Relaxed point defects in AgMg2AlTe4 (I-42m)

Each is one defect in a periodic cell, named by the atoms that it adds and removes. Nearby atoms may have rearranged, and its site needn't be the most stable one. Unless it was free, the lattice is the bulk crystal's, which may come from another functional.

Te in place of one Ag atom (Ag5Al6Mg12Te25, charge +2, atomic moments summing to 0.6 μB), relaxed in r2SCAN+rVV10:
48
Lattice="3.2011 -9.6032 -6.2068 3.2011 9.6032 -6.2068 9.6032 -3.2011 6.2068" pbc="T T T"
Mg 6.319 -3.269 -9.276
Te 4.875 -1.506 -7.751
Te 7.952 -4.874 -7.732
Te 11.259 -1.527 -7.736
Te 7.891 1.512 -7.737
Te 4.858 4.837 -7.708
Ag 9.591 -3.169 -6.223
Al 6.386 -0.006 -6.217
Al 6.508 -6.301 -6.107
Te 3.528 -9.265 -5.874
Te 7.951 -7.946 -4.712
Te 4.857 -4.851 -4.729
Te 11.237 -4.885 -4.747
Te 7.906 -1.532 -4.74
Te 4.856 1.498 -4.711
Te 11.212 1.555 -4.695
Te 7.95 4.807 -4.682
Te 14.087 -1.326 -4.628
Te 5.065 7.697 -4.631
Mg 3.257 -0.142 -3.182
Mg 6.417 -9.563 -3.087
Mg 3.227 -6.369 -3.098
Mg 9.592 -6.381 -3.105
Mg 12.704 -3.271 -3.078
Mg 6.423 -3.205 -3.121
Mg 9.579 -0.048 -3.121
Mg 6.393 3.139 -3.102
Mg 12.82 3.174 -3.112
Mg 9.592 6.391 -3.099
Te 1.831 1.817 -1.598
Te 11.123 -8.033 -1.493
Te 8.063 -4.732 -1.511
Te 4.765 -1.693 -1.49
Te 11.107 -1.686 -1.499
Te 8.097 1.653 -1.51
Te 11.102 4.67 -1.462
Al 9.464 -9.477 -0.11
Ag 6.382 -6.413 -0.059
Al 3.319 -3.345 -0.101
Ag 12.814 -6.348 -0.026
Al 9.59 -3.216 -0.018
Ag 6.441 -0.013 0.003
Ag 12.798 -0.048 -0.013
Al 9.562 3.142 0.056
Te 11.093 -4.749 1.486
Te 8.059 -1.727 1.501
Te 11.12 1.615 1.499
Mg 9.467 0.036 3.045

Ag in place of one Te atom (Ag7Al6Mg12Te23, charge +3), relaxed in r2SCAN+rVV10:
48
Lattice="3.2011 -9.6032 -6.2068 3.2011 9.6032 -6.2068 9.6032 -3.2011 6.2068" pbc="T T T"
Ag 5.852 -0.547 -9.874
Mg 6.505 -3.33 -9.249
Te 8.036 -4.94 -7.725
Te 11.22 -1.618 -7.668
Te 4.851 4.855 -7.711
Te 4.757 -1.648 -7.647
Al 6.46 -6.363 -6.233
Ag 9.595 -3.332 -6.149
Al 6.008 -0.398 -5.761
Te 11.381 -4.812 -4.656
Te 5.123 -4.712 -4.695
Te 8.042 -1.485 -4.723
Te 14.277 -1.439 -4.706
Te 11.315 1.489 -4.704
Te 4.857 1.593 -4.709
Te 7.893 4.897 -4.724
Te 4.947 7.863 -4.733
Te 8.008 -7.73 -4.644
Mg 2.904 -5.778 -3.658
Mg 6.987 -9.945 -3.596
Mg 6.52 3.144 -3.085
Mg 9.62 6.345 -3.066
Mg 9.743 -6.306 -3.036
Mg 6.531 -3.06 -2.955
Mg 12.683 -3.059 -2.995
Mg 3.187 0.073 -3.03
Mg 9.601 0.111 -3.028
Te 11.147 -8.106 -1.488
Te 8.19 -4.656 -1.49
Te 1.685 1.749 -1.45
Te 11.164 4.736 -1.456
Te 4.766 -1.571 -1.449
Te 11.083 -1.567 -1.418
Te 8.094 1.689 -1.387
Al 9.522 -9.591 -0.127
Al 3.262 -3.242 -0.147
Ag 0.044 0.058 -0.062
Ag 12.75 0.07 0.026
Al 9.652 3.231 0.049
Al 9.621 -3.135 0.068
Ag 6.4 0.056 0.164
Ag 12.636 -6.596 0.272
Ag 6.808 -6.01 0.408
Te 11.154 -4.664 1.564
Te 8.058 -1.681 1.574
Te 11.153 1.715 1.563
Mg 9.591 -6.361 3.109
Mg 9.622 0.002 3.092

Ag in place of one Te atom (Ag7Al6Mg12Te23, charge -1), relaxed in r2SCAN+rVV10:
48
Lattice="3.2011 -9.6032 -6.2068 3.2011 9.6032 -6.2068 9.6032 -3.2011 6.2068" pbc="T T T"
Ag 6.47 -0.126 -12.231
Mg 6.387 -3.028 -9.324
Mg 6.551 2.872 -8.885
Te 7.838 -4.819 -7.744
Te 4.617 -1.644 -7.668
Te 11.35 -1.583 -7.729
Te 4.97 4.886 -7.645
Ag 7.974 1.317 -7.292
Al 5.943 0.272 -6.419
Al 6.388 -6.387 -6.201
Ag 9.468 -3.074 -6.237
Al 12.872 -0.121 -6.156
Al 6.454 6.423 -6.078
Ag 3.162 -3.428 -6.043
Te 8.07 -7.924 -4.905
Te 7.729 -1.302 -4.913
Te 8.034 4.703 -4.882
Te 11.193 -4.83 -4.81
Te 11.32 1.474 -4.751
Te 14.413 -1.564 -4.567
Te 4.609 1.581 -4.554
Te 4.849 -5.055 -4.527
Te 5.109 8.061 -4.474
Mg 6.37 -3.097 -3.257
Mg 9.578 -6.39 -3.156
Mg 9.519 -0.021 -3.229
Mg 6.345 3.274 -3.175
Mg 9.595 6.286 -3.18
Mg 12.716 -3.232 -3.132
Mg 12.822 3.111 -3.078
Mg 3.049 -0.027 -2.975
Mg 6.691 -9.1 -2.797
Te 8.15 -4.548 -1.637
Te 8.092 1.737 -1.605
Te 11.064 -8.107 -1.5
Te 4.706 -1.691 -1.504
Te 11.121 -1.583 -1.538
Te 11.197 4.73 -1.484
Te 1.564 1.696 -1.409
Ag 7.032 -6.96 -0.935
Ag 6.538 -0.073 -0.149
Al 9.663 -3.156 -0.014
Ag 12.761 0.121 0.009
Al 9.574 3.248 -0.044
Te 11.095 -4.762 1.507
Te 8.105 -1.69 1.507
Te 11.085 1.783 1.52
Mg 9.6 0.039 3.107

Ag in place of one Te atom (Ag7Al6Mg12Te23, charge -3), loosely relaxed in r2SCAN+rVV10:
48
Lattice="3.2011 -9.6032 -6.2068 3.2011 9.6032 -6.2068 9.6032 -3.2011 6.2068" pbc="T T T"
Ag 6.354 -0.001 -12.096
Mg 6.368 -3.077 -9.309
Ag 6.639 0.285 -9.019
Te 11.108 -1.406 -7.869
Te 5.076 4.713 -7.815
Te 7.905 -4.83 -7.725
Te 4.815 -1.57 -7.615
Ag 8.987 2.496 -6.628
Al 6.966 0.712 -6.386
Al 6.403 -6.363 -6.199
Ag 9.595 -3.121 -6.214
Al 12.671 -0.064 -6.229
Ag 3.319 3.253 -6.174
Al 6.405 6.318 -6.19
Te 7.942 -7.919 -4.753
Te 11.158 1.577 -4.794
Te 8.014 4.743 -4.793
Te 4.86 -4.895 -4.68
Te 11.295 -4.826 -4.741
Te 7.907 -1.467 -4.733
Te 14.319 -1.325 -4.605
Te 4.837 1.501 -4.631
Te 5.051 7.948 -4.611
Mg 9.557 -6.327 -3.135
Mg 6.497 -3.213 -3.146
Mg 12.903 -3.206 -3.092
Mg 9.619 -0.063 -3.133
Mg 12.83 3.069 -3.106
Mg 6.347 3.217 -3.135
Mg 9.523 6.396 -3.119
Mg 3.178 0.02 -3.047
Mg 6.169 -8.79 -2.634
Mg 4.066 -6.678 -2.546
Te 11.013 -8.131 -1.563
Te 4.73 -1.732 -1.517
Te 11.194 -1.65 -1.471
Te 8.095 1.688 -1.523
Te 11.18 4.749 -1.484
Te 8.042 -4.78 -1.397
Te 1.607 1.666 -1.416
Ag 12.715 -6.521 -0.068
Al 9.638 -3.224 -0.041
Ag 6.414 -0.038 -0.03
Al 9.607 3.221 -0.017
Te 11.125 -4.756 1.532
Te 8.105 -1.705 1.511
Te 11.145 1.702 1.48
Mg 9.616 0.013 3.115

Ag in place of one Te atom (Ag7Al6Mg12Te23, charge +2, atomic moments summing to 0.4 μB), relaxed in r2SCAN+rVV10:
48
Lattice="3.2011 -9.6032 -6.2068 3.2011 9.6032 -6.2068 9.6032 -3.2011 6.2068" pbc="T T T"
Ag 5.793 -0.601 -9.939
Mg 6.469 -3.294 -9.216
Te 8.035 -4.921 -7.729
Te 11.219 -1.594 -7.697
Te 4.883 4.848 -7.725
Te 4.783 -1.628 -7.64
Al 6.46 -6.357 -6.249
Ag 9.605 -3.312 -6.158
Ag 3.095 -3.334 -5.951
Al 5.639 -0.773 -5.29
Te 8.102 -1.43 -4.78
Te 4.935 7.849 -4.764
Te 11.374 -4.806 -4.664
Te 5.145 -4.728 -4.686
Te 14.249 -1.438 -4.713
Te 11.331 1.5 -4.68
Te 4.894 1.649 -4.738
Te 7.907 4.893 -4.707
Te 8.01 -7.716 -4.649
Mg 7.023 -9.99 -3.692
Mg 2.88 -5.751 -3.723
Mg 3.263 0.119 -3.096
Mg 6.499 3.134 -3.08
Mg 9.628 6.352 -3.061
Mg 9.743 -6.292 -3.028
Mg 12.709 -3.106 -2.953
Mg 6.596 -2.98 -3.042
Mg 9.595 0.082 -3.036
Te 11.157 -8.083 -1.47
Te 8.17 -4.635 -1.498
Te 4.772 -1.581 -1.469
Te 1.702 1.738 -1.474
Te 11.158 4.728 -1.451
Te 11.1 -1.572 -1.415
Te 8.102 1.686 -1.388
Al 9.518 -9.578 -0.129
Al 3.285 -3.243 -0.141
Ag 12.767 0.08 0.021
Al 9.625 -3.136 0.063
Al 9.646 3.223 0.064
Ag 6.38 0.055 0.156
Ag 6.827 -6.006 0.417
Te 11.147 -4.647 1.577
Te 8.061 -1.674 1.571
Te 11.161 1.713 1.561
Mg 9.615 -6.355 3.129
Mg 9.621 0.015 3.1
Ag 9.631 -3.11 6.119

Ag in place of one Te atom (Ag7Al6Mg12Te23, charge -2, atomic moments summing to 0.4 μB), loosely relaxed in r2SCAN+rVV10:
48
Lattice="3.2011 -9.6032 -6.2068 3.2011 9.6032 -6.2068 9.6032 -3.2011 6.2068" pbc="T T T"
Ag 6.387 0.01 -12.085
Mg 6.365 -3.131 -9.297
Ag 6.599 0.228 -8.995
Mg 9.316 0.665 -8.826
Mg 7.121 2.905 -8.759
Te 11.146 -1.397 -7.821
Te 5.052 4.76 -7.802
Te 7.909 -4.867 -7.708
Te 4.825 -1.587 -7.604
Ag 8.935 2.491 -6.562
Al 7.02 0.656 -6.416
Al 6.404 -6.4 -6.185
Ag 9.616 -3.144 -6.233
Al 12.72 -0.037 -6.203
Ag 3.275 3.235 -6.222
Al 6.415 6.366 -6.207
Te 7.935 -1.42 -4.802
Te 4.952 1.531 -4.766
Te 11.197 1.605 -4.791
Te 8.018 4.804 -4.795
Te 7.889 -7.943 -4.664
Te 11.286 -4.849 -4.735
Te 4.863 -4.941 -4.636
Te 14.335 -1.34 -4.559
Te 5.047 7.946 -4.574
Mg 6.464 -3.152 -3.192
Mg 3.243 0.05 -3.156
Mg 9.567 -6.348 -3.115
Mg 12.877 -3.237 -3.084
Mg 9.627 -0.018 -3.142
Mg 12.835 3.133 -3.101
Mg 6.381 3.241 -3.148
Mg 9.547 6.417 -3.105
Te 11.061 -8.122 -1.538
Te 7.993 -4.76 -1.461
Te 4.729 -1.677 -1.537
Te 11.147 -1.677 -1.497
Te 1.657 1.633 -1.454
Te 8.079 1.691 -1.52
Te 11.181 4.77 -1.458
Ag 12.734 -6.536 0.023
Al 9.582 -3.225 -0.05
Ag 6.382 0.004 0.004
Al 9.61 3.213 -0.016
Te 11.12 -4.723 1.499
Te 8.089 -1.684 1.501
Te 11.146 1.681 1.474
Mg 9.63 -0.006 3.118

Ag in place of one Te atom (Ag7Al6Mg12Te23, charge -4, atomic moments summing to 0.3 μB), loosely relaxed in r2SCAN+rVV10:
48
Lattice="3.2011 -9.6032 -6.2068 3.2011 9.6032 -6.2068 9.6032 -3.2011 6.2068" pbc="T T T"
Ag 6.36 -0.007 -12.023
Mg 6.357 -3.088 -9.306
Ag 6.571 0.232 -8.915
Mg 9.285 0.702 -8.777
Mg 7.151 2.896 -8.734
Te 11.14 -1.446 -7.868
Te 5.016 4.78 -7.827
Te 7.899 -4.831 -7.713
Te 4.702 -1.661 -7.689
Ag 9.153 2.675 -6.804
Al 7.29 0.89 -6.544
Al 6.391 -6.363 -6.191
Ag 9.58 -3.087 -6.191
Al 12.663 -0.072 -6.239
Al 6.391 6.332 -6.212
Ag 3.372 3.246 -6.148
Te 11.265 -4.842 -4.762
Te 11.193 1.57 -4.762
Te 8.004 4.789 -4.774
Te 7.889 -7.952 -4.732
Te 4.846 -4.909 -4.661
Te 7.885 -1.499 -4.69
Te 4.892 1.477 -4.665
Te 14.297 -1.329 -4.621
Te 5.046 7.916 -4.613
Mg 9.542 -6.358 -3.158
Mg 6.326 3.216 -3.156
Mg 6.519 -3.247 -3.122
Mg 12.883 -3.211 -3.111
Mg 9.608 -0.087 -3.148
Mg 3.231 0.073 -3.054
Mg 12.809 3.113 -3.088
Mg 9.541 6.405 -3.113
Te 11.002 -8.135 -1.574
Te 4.745 -1.737 -1.525
Te 11.214 -1.634 -1.469
Te 8.097 1.693 -1.535
Te 11.165 4.765 -1.461
Te 8.076 -4.814 -1.374
Te 1.594 1.658 -1.406
Ag 12.662 -6.559 0.011
Al 9.666 -3.214 -0.048
Ag 6.397 -0.01 -0.03
Al 9.599 3.214 -0.014
Te 8.113 -1.699 1.493
Te 11.139 1.678 1.462
Te 11.127 -4.721 1.565
Mg 9.619 0.009 3.114

Ag in place of one Mg atom (Ag7Al6Mg11Te24, charge -1), relaxed in r2SCAN+rVV10:
48
Lattice="3.2011 -9.6032 -6.2068 3.2011 9.6032 -6.2068 9.6032 -3.2011 6.2068" pbc="T T T"
Mg 6.406 -3.184 -9.311
Mg 9.569 0.029 -9.285
Te 7.938 -4.88 -7.727
Te 4.886 -1.507 -7.714
Te 11.27 -1.521 -7.728
Te 7.928 1.538 -7.694
Te 4.883 4.864 -7.7
Al 6.389 -6.365 -6.2
Ag 3.223 -3.203 -6.216
Ag 9.604 -3.197 -6.213
Al 6.448 0.009 -6.223
Al 12.814 -0.043 -6.192
Ag 3.215 3.222 -6.201
Ag 9.606 3.172 -6.199
Al 6.364 6.389 -6.22
Te 7.911 -7.92 -4.712
Te 4.875 -4.88 -4.722
Te 11.275 -4.884 -4.7
Te 7.932 -1.533 -4.685
Te 14.333 -1.531 -4.721
Te 4.889 1.505 -4.712
Te 11.304 1.512 -4.699
Te 7.925 4.887 -4.717
Te 4.878 7.941 -4.708
Ag 3.201 -6.408 -3.117
Mg 9.592 -6.414 -3.1
Mg 6.377 -3.231 -3.128
Mg 12.827 -3.176 -3.129
Mg 3.211 -0.007 -3.104
Mg 9.621 -0.004 -3.105
Mg 6.407 3.199 -3.126
Mg 12.835 3.17 -3.074
Mg 9.594 6.399 -3.106
Te 11.113 -8.085 -1.491
Te 8.072 -4.728 -1.498
Te 4.722 -1.692 -1.498
Te 11.136 -1.68 -1.488
Te 1.69 1.678 -1.508
Te 8.079 1.672 -1.506
Te 11.119 4.711 -1.514
Ag 12.786 -12.796 -0.01
Al 9.606 -3.208 -0.003
Ag 6.39 -0.001 -0.002
Al 9.597 3.204 0
Te 11.125 -4.729 1.501
Te 8.084 -1.679 1.5
Te 11.114 1.685 1.513
Mg 9.598 0.002 3.123

Ag in place of one Al atom (Ag7Al5Mg12Te24, charge -2), relaxed in r2SCAN+rVV10:
48
Lattice="3.2011 -9.6032 -6.2068 3.2011 9.6032 -6.2068 9.6032 -3.2011 6.2068" pbc="T T T"
Mg 6.318 -3.191 -9.323
Te 4.799 -1.59 -7.803
Te 8.009 1.597 -7.797
Te 7.893 -4.827 -7.706
Te 11.255 -1.531 -7.737
Te 4.898 4.868 -7.722
Al 6.388 -6.353 -6.21
Ag 9.576 -3.177 -6.174
Ag 6.41 -0.009 -6.217
Al 12.762 -0.027 -6.202
Al 6.408 6.392 -6.204
Ag 15.967 -3.221 -6.14
Ag 3.268 3.203 -6.146
Te 7.962 -7.912 -4.78
Te 11.254 -4.904 -4.761
Te 4.877 -4.813 -4.73
Te 14.291 -1.508 -4.678
Te 11.266 1.502 -4.683
Te 7.918 4.864 -4.689
Te 4.892 7.903 -4.691
Te 7.998 -1.592 -4.603
Te 4.819 1.572 -4.596
Mg 6.399 -9.524 -3.128
Mg 3.281 -6.409 -3.118
Mg 9.592 -6.396 -3.121
Mg 12.794 -3.28 -3.111
Mg 6.482 -3.207 -3.091
Mg 9.622 -0.105 -3.082
Mg 3.21 0.074 -3.067
Mg 6.32 3.2 -3.092
Mg 12.814 3.181 -3.108
Mg 9.597 6.399 -3.11
Te 8.099 1.678 -1.558
Te 11.072 -8.113 -1.511
Te 4.722 -1.7 -1.509
Te 11.208 -1.689 -1.455
Te 11.126 4.713 -1.502
Te 8.129 -4.745 -1.445
Te 1.62 1.688 -1.438
Ag 12.768 -6.394 -0.095
Ag 6.44 -0.016 -0.063
Ag 6.398 -6.416 -0.024
Al 9.67 -3.205 0.01
Al 9.582 3.175 -0.016
Te 11.154 -4.728 1.543
Te 8.098 -1.692 1.494
Te 11.1 1.648 1.458
Mg 9.6 0.005 3.11

Ag in place of one Al atom (Ag7Al5Mg12Te24, charge -1, atomic moments summing to 0.7 μB), relaxed in r2SCAN+rVV10:
48
Lattice="3.2011 -9.6032 -6.2068 3.2011 9.6032 -6.2068 9.6032 -3.2011 6.2068" pbc="T T T"
Mg 6.332 -3.174 -9.342
Te 4.776 -1.606 -7.796
Te 8.035 1.587 -7.782
Te 7.89 -4.824 -7.715
Te 11.244 -1.528 -7.73
Te 4.902 4.847 -7.713
Ag 6.393 -0.008 -6.257
Al 6.39 -6.362 -6.212
Ag 9.548 -3.154 -6.176
Ag 15.971 -3.212 -6.151
Al 12.768 -0.024 -6.21
Al 6.402 6.383 -6.195
Ag 3.285 3.174 -6.143
Te 7.965 -7.91 -4.787
Te 11.241 -4.892 -4.768
Te 4.87 -4.831 -4.729
Te 14.296 -1.51 -4.685
Te 11.28 1.518 -4.696
Te 7.934 4.864 -4.698
Te 4.891 7.915 -4.703
Te 7.963 -1.537 -4.581
Te 4.848 1.522 -4.562
Mg 6.41 -9.531 -3.149
Mg 3.275 -6.428 -3.116
Mg 9.589 -6.406 -3.124
Mg 12.797 -3.27 -3.133
Mg 6.424 -3.214 -3.076
Mg 9.656 -0.045 -3.065
Mg 6.365 3.223 -3.079
Mg 12.82 3.18 -3.098
Mg 9.596 6.402 -3.106
Mg 3.175 0.026 -3.038
Te 11.075 -8.11 -1.516
Te 8.128 -4.725 -1.478
Te 4.714 -1.7 -1.488
Te 11.21 -1.694 -1.46
Te 8.095 1.675 -1.54
Te 11.133 4.72 -1.505
Te 1.625 1.694 -1.449
Ag 12.758 -6.414 -0.072
Ag 6.438 -0.02 -0.05
Ag 6.423 -6.401 -0.029
Al 9.656 -3.205 0.014
Al 9.595 3.185 -0.03
Te 11.147 -4.737 1.533
Te 8.093 -1.692 1.495
Te 11.113 1.641 1.459
Mg 9.592 0 3.108

Mg in place of one Te atom (Ag6Al6Mg13Te23, charge +2), relaxed in r2SCAN+rVV10:
48
Lattice="3.2011 -9.6032 -6.2068 3.2011 9.6032 -6.2068 9.6032 -3.2011 6.2068" pbc="T T T"
Mg 6.352 -3.256 -9.304
Te 11.226 -1.631 -7.76
Te 4.808 4.783 -7.755
Te 7.909 -4.879 -7.704
Te 4.95 -1.455 -7.742
Mg 8.354 2.12 -6.385
Al 6.374 -6.425 -6.272
Al 6.481 0.103 -6.293
Ag 9.563 -3.242 -6.164
Ag 3.273 -3.138 -6.217
Ag 3.201 3.182 -6.097
Te 14.247 -1.619 -4.818
Te 7.896 -1.526 -4.754
Te 11.147 1.4 -4.803
Te 7.837 4.733 -4.804
Te 4.8 7.815 -4.798
Te 7.891 -7.871 -4.687
Te 4.908 -4.884 -4.73
Te 11.285 -4.901 -4.739
Te 4.854 1.457 -4.697
Mg 2.944 -6.222 -3.455
Mg 6.618 -9.899 -3.45
Mg 12.746 3.136 -3.188
Mg 9.604 6.305 -3.156
Mg 9.669 -6.431 -3.124
Mg 12.768 -3.244 -3.103
Mg 6.335 -3.122 -3.145
Mg 3.137 -0.046 -3.127
Mg 9.509 -0.103 -3.033
Mg 6.301 3.107 -3.035
Te 8.185 -4.583 -1.672
Te 11.101 4.634 -1.558
Te 11.143 -8.07 -1.476
Te 4.697 -1.662 -1.485
Te 11.2 -1.632 -1.497
Te 1.645 1.649 -1.525
Te 8.035 1.634 -1.488
Al 9.581 -9.658 -0.139
Al 3.15 -3.244 -0.137
Al 9.654 -3.132 -0.036
Al 9.583 3.15 -0.007
Ag 6.354 0.01 0.059
Ag 7.15 -5.726 0.52
Te 11.076 -4.762 1.451
Te 8.041 -1.719 1.478
Te 11.085 1.646 1.514
Mg 9.556 -0.036 3.095
Ag 9.576 -3.264 6.088

Mg in place of one Te atom (Ag6Al6Mg13Te23, charge +4), relaxed in r2SCAN+rVV10:
48
Lattice="3.2011 -9.6032 -6.2068 3.2011 9.6032 -6.2068 9.6032 -3.2011 6.2068" pbc="T T T"
Mg 6.689 -3.335 -9.085
Te 4.887 -1.517 -7.845
Te 11.239 -1.545 -7.655
Te 4.92 4.819 -7.719
Te 8.153 -5.011 -7.633
Ag 3.306 -9.461 -6.233
Al 6.473 -6.336 -6.152
Ag 3.187 3.341 -6.153
Ag 9.677 -3.272 -6.147
Ag 3.217 -3.101 -6.11
Al 6.051 -0.363 -5.841
Te 11.499 -4.804 -4.672
Te 5.075 -4.651 -4.719
Mg 14.504 -4.716 -4.742
Te 14.301 -1.558 -4.683
Te 7.996 -1.539 -4.721
Te 11.31 1.508 -4.683
Te 4.843 1.565 -4.728
Te 7.929 4.918 -4.691
Te 4.833 7.892 -4.724
Te 7.968 -7.647 -4.472
Mg 6.972 -9.961 -3.636
Mg 3.022 -5.945 -3.59
Mg 9.57 0.083 -3.086
Mg 6.532 3.112 -3.147
Mg 3.223 0.049 -2.992
Mg 9.613 6.423 -3.037
Mg 9.835 -6.284 -2.943
Mg 6.482 -3.073 -2.907
Mg 12.658 -2.921 -2.855
Te 8.242 -4.593 -1.477
Te 1.743 1.796 -1.454
Te 11.153 4.68 -1.485
Te 11.217 -8.052 -1.369
Te 4.759 -1.568 -1.35
Te 7.95 1.532 -1.395
Te 11.036 -1.461 -1.327
Al 9.579 -9.582 -0.051
Al 3.224 -3.231 -0.071
Al 9.526 3.091 -0.123
Al 9.613 -3.089 0.143
Ag 6.836 -5.981 0.38
Ag 6.253 0.058 0.38
Te 11.177 -4.632 1.576
Te 11.196 1.862 1.559
Te 8.091 -1.605 1.661
Mg 9.689 -6.408 3.084
Mg 9.651 0.105 3.162

Mg in place of one Te atom (Ag6Al6Mg13Te23, charge -2, atomic moments summing to 0.7 μB), loosely relaxed in r2SCAN+rVV10:
48
Lattice="3.2011 -9.6032 -6.2068 3.2011 9.6032 -6.2068 9.6032 -3.2011 6.2068" pbc="T T T"
Ag 6.382 0.009 -12.094
Mg 6.433 -3.096 -9.258
Mg 6.778 0.398 -8.885
Te 11.303 -1.533 -7.861
Te 4.842 4.91 -7.805
Te 7.989 -4.812 -7.72
Te 4.955 -1.41 -7.569
Ag 8.226 1.888 -7.189
Al 6.451 -6.339 -6.226
Ag 9.631 -3.064 -6.208
Al 12.723 -0.009 -6.228
Al 6.375 6.304 -6.151
Ag 3.339 3.239 -6.137
Al 6.697 0.319 -5.945
Te 11.036 1.599 -4.977
Te 8.018 4.59 -4.972
Te 8.068 -7.84 -4.814
Te 4.945 -4.744 -4.798
Te 11.372 -4.765 -4.717
Te 7.943 -1.606 -4.514
Te 14.409 -1.291 -4.55
Te 4.758 1.489 -4.471
Te 5.068 8.028 -4.524
Mg 9.531 6.252 -3.252
Mg 12.654 3.118 -3.241
Mg 9.641 -6.268 -3.125
Mg 12.9 -3.117 -3.059
Mg 9.697 0.009 -3.142
Mg 6.436 3.227 -3.134
Mg 6.469 -3.297 -2.958
Mg 3.102 -0.051 -2.94
Mg 6.522 -9.066 -2.818
Mg 3.659 -6.271 -2.836
Te 11.089 -8.083 -1.564
Te 8.162 1.712 -1.504
Te 11.196 4.791 -1.481
Te 4.713 -1.738 -1.447
Te 11.2 -1.62 -1.446
Te 1.609 1.699 -1.38
Te 8.076 -4.851 -1.346
Ag 12.715 -6.398 -0.057
Al 9.63 -3.212 -0.056
Ag 6.478 -0.043 -0.062
Al 9.664 3.256 0.002
Te 11.107 -4.731 1.526
Te 8.112 -1.715 1.502
Te 11.18 1.737 1.535
Mg 9.623 0.005 3.102

Mg in place of one Te atom (Ag6Al6Mg13Te23, charge -4), loosely relaxed in r2SCAN+rVV10:
48
Lattice="3.2011 -9.6032 -6.2068 3.2011 9.6032 -6.2068 9.6032 -3.2011 6.2068" pbc="T T T"
Ag 6.432 0.08 -11.914
Mg 6.453 -3.034 -9.263
Mg 6.868 0.527 -8.973
Te 11.379 -1.637 -7.846
Te 7.972 -4.828 -7.729
Te 4.738 5.008 -7.739
Te 4.957 -1.395 -7.602
Ag 8.361 2.068 -7.358
Al 6.419 -6.368 -6.24
Ag 9.62 -3.072 -6.197
Al 12.61 0.036 -6.17
Al 6.856 0.472 -6.143
Ag 3.338 3.227 -6.095
Al 6.432 6.225 -6.064
Te 8.139 4.446 -4.977
Te 10.931 1.716 -4.933
Te 8.026 -7.904 -4.849
Te 4.891 -4.777 -4.846
Te 11.346 -4.78 -4.68
Te 7.942 -1.565 -4.554
Te 14.348 -1.197 -4.551
Te 4.815 1.481 -4.494
Te 5.147 8.008 -4.509
Mg 9.574 -6.324 -3.157
Mg 12.588 3.162 -3.189
Mg 9.547 6.154 -3.231
Mg 6.47 -3.325 -3.056
Mg 12.951 -3.103 -3.083
Mg 9.7 0.014 -3.14
Mg 6.465 3.225 -3.126
Mg 3.145 -0.068 -2.989
Mg 6.591 -9.157 -2.668
Mg 3.53 -6.169 -2.715
Te 11.023 -8.088 -1.571
Te 4.714 -1.817 -1.498
Te 11.212 -1.624 -1.455
Te 8.163 1.687 -1.453
Te 8.04 -4.873 -1.382
Te 1.592 1.65 -1.409
Te 11.209 4.823 -1.355
Ag 12.733 -6.37 -0.178
Al 9.628 -3.243 -0.095
Ag 6.436 -0.113 -0.084
Al 9.655 3.245 0.052
Te 11.093 -4.761 1.511
Te 8.095 -1.763 1.495
Te 11.165 1.723 1.591
Mg 9.567 -0.014 3.122

Mg in place of one Te atom (Ag6Al6Mg13Te23, charge +3, atomic moments summing to 0.4 μB), relaxed in r2SCAN+rVV10:
48
Lattice="3.2011 -9.6032 -6.2068 3.2011 9.6032 -6.2068 9.6032 -3.2011 6.2068" pbc="T T T"
Mg 6.642 -3.353 -9.13
Te 5.078 -1.334 -8.025
Te 8.139 -4.999 -7.657
Te 11.272 -1.488 -7.65
Te 4.954 4.793 -7.724
Ag 3.292 -9.48 -6.209
Al 6.487 -6.335 -6.154
Ag 9.659 -3.24 -6.167
Ag 3.545 -2.749 -6.06
Al 5.496 -0.879 -5.393
Te 7.975 -1.505 -4.805
Te 4.839 1.578 -4.777
Te 4.856 7.855 -4.769
Te 11.447 -4.825 -4.715
Te 5.088 -4.688 -4.691
Mg 14.451 -4.726 -4.741
Te 14.266 -1.555 -4.702
Te 7.937 4.94 -4.659
Te 11.331 1.495 -4.644
Te 7.982 -7.664 -4.477
Mg 7.015 -10.025 -3.705
Mg 3.065 -6.042 -3.55
Mg 6.479 3.093 -3.189
Mg 9.514 0.034 -3.136
Mg 6.594 -3.054 -2.97
Mg 3.241 0.158 -3.019
Mg 9.626 6.435 -3.006
Mg 9.847 -6.302 -2.914
Mg 12.63 -2.974 -2.869
Te 11.155 4.656 -1.485
Te 8.232 -4.618 -1.436
Te 4.766 -1.582 -1.436
Te 11.014 -1.472 -1.362
Te 7.931 1.529 -1.436
Te 1.712 1.804 -1.424
Te 11.336 -7.899 -1.238
Al 9.635 -9.506 -0.067
Al 3.265 -3.232 -0.099
Al 9.503 3.066 -0.134
Ag 12.782 0.121 0.034
Al 9.604 -3.071 0.148
Ag 6.229 0.033 0.325
Ag 6.848 -5.985 0.46
Te 11.164 1.818 1.526
Te 11.166 -4.589 1.599
Te 8.08 -1.577 1.672
Mg 9.727 -6.422 3.092
Mg 9.61 0.152 3.215
